Relaxed crystal structures

EuPbBi2 (P4/mmm), relaxed in r2SCAN+rVV10:
{"group": "P4/mmm", "cell": {"a": 5.089, "c": 4.69}, "sites": [["Eu", "1a", 0, 0, 0], ["Pb", "1c", 0.5, 0.5, 0], ["Bi", "2e", 0, 0.5, 0.5]]}

LuYBi2 (R-3m), relaxed in r2SCAN+rVV10:
{"group": "R-3m", "cell": {"a": 4.406, "c": 21.577}, "sites": [["Y", "3a", 0, 0, 0], ["Lu", "3b", 0, 0, 0.5], ["Bi", "6c", 0, 0, 0.248]]}

LiCeBi2 (P4/nmm), relaxed in r2SCAN+rVV10:
{"group": "P4/nmm", "origin": 2, "cell": {"a": 4.47, "c": 11.037}, "sites": [["Ce", "2c", 0.25, 0.25, 0.2394], ["Li", "2b", 0.75, 0.25, 0.5], ["Bi", "2a", 0.75, 0.25, 0], ["Bi", "2c", 0.25, 0.25, 0.6626]]}

LuYBi2 (R-3m), relaxed in PBE:
{"group": "R-3m", "cell": {"a": 4.445, "c": 21.761}, "sites": [["Y", "3a", 0, 0, 0], ["Lu", "3b", 0, 0, 0.5], ["Bi", "6c", 0, 0, 0.2483]]}
